Monoclinic AgAl2O3I from first principles

AgAl2O3I was modelled from AgGa2S3I (Cm; itself a constructed crystal) by replacing Ga by Al, then replacing S by O.

The geometry is from r2SCAN (our DFT code, 500 eV cutoff) under symmetry constraints. Values from PBEsol (Quantum ESPRESSO) and OFR2 (VASP) follow a separate relaxation.

Computing times, on virtual CPUs of a shared AMD EPYC server
Method | k-points | One run
r2SCAN (our DFT code) | 11×11×6 | 2.9 min on 1 CPU
r2SCAN (GPAW) | 11×11×6 | not given
PBEsol (Quantum ESPRESSO) | 11×11×6 | not given
r2SCAN+D4 (VASP) | 11×11×6 | not given
OFR2 (VASP) | 11×11×6 | not given
HSE06 (our DFT code) | 10×10×6 | 81 s on 8 CPUs
One run is the wall time to compute the 7-atom cell from scratch, at fixed geometry with those k-points, plus any analysis of its bands, orbitals and charges, which differs between methods.

The formation energy's elemental references include the I2 molecule. OFR2 is an orbital-free form of r2SCAN, made for metals, which takes the density's Laplacian in place of the kinetic energy density. The density of states is a broadened average over interpolated bands, and can be 20% or more from the value at the Fermi level itself.

Method | Formation energy (eV/atom) | Volume per atom (Å³) | Density of states at E_F (states/eV per atom)
r2SCAN | −2.046 | 16.00 | 0.04
PBEsol | −1.887 | 15.64 | 0.07
OFR2 | n/a | 15.67 | 0.06

It has no band gap in r2SCAN, and the states at the Fermi level are mainly I p. The machine-learned potential MACE-MPA-0 has no result, as it relaxes the crystal to another structure.

The crystal is monoclinic, Cm (No. 8), with a = 10.735 Å, b = 3.266 Å, c = 6.488 Å, β = 100.1°. Its sites are O 2a (0.4147, 0, 0.669), 2a (0.6844, 0, 0.600), 2a (0.0091, 0, 0.372); Al 2a (0.2545, 0, 0.664), 2a (0.5145, 0, 0.480); Ag 2a (0.9752, 0, 0.985); I 2a (0.2416, 0, 0.069).